Relaxed structures: F-43m BeTe(110) on Pnma LaScO3(100)

2 cells of BeTe(110) on 1 of LaScO3(100), with [001] along [001]; the film is strained by +1.2% and +0.5% in the plane and −0.2% along its normal. The learned potential PET-MAD placed the film on the substrate, for up to three pairs of terminations. DFT then relaxed up to 6 Å on each side of the interface, with the rest of the substrate held and the rest of the film rigid, and the same atoms of each slab alone.

The interface (20 Be, 14 La, 42 O, 14 Sc and 20 Te atoms), relaxed in r2SCAN+rVV10:
110
Lattice="5.6724 0 0 0 8.0829 0 0 0 51.84" pbc="T T F"
O 3.719 0.116 6.544
O 3.719 3.926 6.541
O 0.506 2.023 7.174
La 2.951 6.065 7.26
Sc 5.505 0.099 7.481
Sc 5.503 3.946 7.479
La 2.805 2.026 7.572
O 5.271 6.064 7.559
O 1.635 4.442 8.576
O 1.635 7.681 8.577
O 4.559 0.4 9.195
O 4.556 3.637 9.193
La 0.1 6.063 10.021
O 2.276 2.022 10.094
Sc 2.808 0.011 10.283
Sc 2.808 4.032 10.284
O 3.377 6.063 10.415
La 5.62 2.022 10.595
O 1.157 4.469 11.481
O 1.157 7.655 11.481
O 3.993 0.427 12.013
O 3.993 3.614 12.013
La 2.774 6.062 12.94
O 0.564 2.021 13.006
Sc 0 0 13.193
Sc 0 4.041 13.193
La 2.898 2.021 13.447
O 5.108 6.062 13.381
O 1.679 4.469 14.374
O 1.679 7.655 14.374
O 4.516 0.427 14.906
O 4.516 3.614 14.906
La 0.062 6.062 15.833
O 2.272 2.021 15.899
Sc 2.836 0 16.086
Sc 2.836 4.041 16.086
La 5.61 2.021 16.34
O 3.4 6.062 16.274
O 1.157 4.469 17.267
O 1.157 7.655 17.267
O 3.993 0.427 17.799
O 3.993 3.614 17.799
La 2.774 6.062 18.726
O 0.564 2.021 18.792
Sc 0 0 18.98
Sc 0 4.041 18.98
La 2.898 2.021 19.233
O 5.108 6.062 19.167
O 1.679 4.469 20.16
O 1.679 7.655 20.16
O 4.518 0.38 20.698
O 4.518 3.661 20.698
O 2.363 2.02 21.648
La 0.034 6.062 21.663
Sc 2.839 4.046 21.872
Sc 2.839 8.077 21.872
La 0.025 2.02 22.006
O 3.291 6.062 22.076
O 1.091 4.309 22.942
O 1.091 7.814 22.942
O 3.827 0.349 23.742
O 3.827 3.69 23.742
O 5.221 6.061 24.244
O 0.444 2.02 24.32
La 2.841 6.061 24.549
Sc 5.659 4.093 24.609
Sc 5.659 8.03 24.608
La 2.667 2.02 25.009
O 1.687 4.235 25.829
O 1.687 7.885 25.829
Be 1.018 4.207 27.214
Be 1.017 7.911 27.214
Te 5.12 2.017 27.297
Te 4.962 6.058 27.346
Be 3.716 2.015 29.306
Te 2.29 4.039 29.309
Te 2.291 8.074 29.308
Be 3.687 6.056 29.385
Be 0.854 0.001 31.297
Te 5.117 2.014 31.303
Be 0.853 4.028 31.297
Te 5.134 6.056 31.324
Be 3.693 2.014 33.287
Te 2.284 4.036 33.286
Be 3.693 6.055 33.287
Te 2.284 8.078 33.286
Te 5.12 2.016 35.278
Be 0.857 4.034 35.279
Te 5.12 6.057 35.278
Be 0.857 8.076 35.279
Be 3.693 2.014 37.271
Te 2.284 4.036 37.27
Be 3.693 6.055 37.271
Te 2.284 8.078 37.27
Te 5.12 2.016 39.263
Be 0.857 4.034 39.264
Te 5.12 6.057 39.263
Be 0.857 8.076 39.264
Be 3.681 2.016 41.229
Be 3.681 6.058 41.229
Te 2.275 4.037 41.25
Te 2.275 8.079 41.25
Te 5.125 2.018 43.217
Te 5.125 6.059 43.217
Be 0.866 4.039 43.287
Be 0.866 8.08 43.287
Be 3.283 2.015 44.728
Be 3.283 6.057 44.728
Te 2.181 4.035 45.35
Te 2.181 8.077 45.35

The strained slab of F-43m BeTe(110) alone (20 Be and 20 Te atoms), relaxed in r2SCAN+rVV10:
40
Lattice="5.6724 0 0 0 8.0829 0 0 0 32" pbc="T T F"
Te 5.036 2.01 6.925
Te 5.037 6.052 6.925
Be 0.467 4.031 7.546
Be 0.467 8.073 7.547
Be 3.719 2.015 8.988
Be 3.719 6.055 8.986
Te 2.308 4.035 9.057
Te 2.309 8.076 9.058
Te 5.132 2.012 11.021
Be 0.867 4.033 11.045
Te 5.131 6.055 11.02
Be 0.867 8.075 11.045
Be 3.714 2.009 13.012
Te 2.305 4.032 13.011
Be 3.714 6.051 13.012
Te 2.305 8.073 13.011
Te 5.141 2.011 15.003
Be 0.878 4.03 15.004
Te 5.141 6.053 15.003
Be 0.878 8.072 15.004
Be 3.714 2.009 16.996
Te 2.305 4.032 16.995
Be 3.714 6.051 16.996
Te 2.305 8.073 16.995
Te 5.141 2.011 18.988
Be 0.878 4.03 18.989
Te 5.141 6.053 18.988
Be 0.878 8.072 18.989
Be 3.702 2.012 20.954
Te 2.296 4.033 20.975
Be 3.702 6.053 20.954
Te 2.296 8.074 20.975
Te 5.146 2.013 22.942
Te 5.146 6.055 22.942
Be 0.887 4.034 23.012
Be 0.887 8.076 23.012
Be 3.304 2.011 24.453
Be 3.304 6.052 24.453
Te 2.202 4.031 25.075
Te 2.202 8.073 25.075
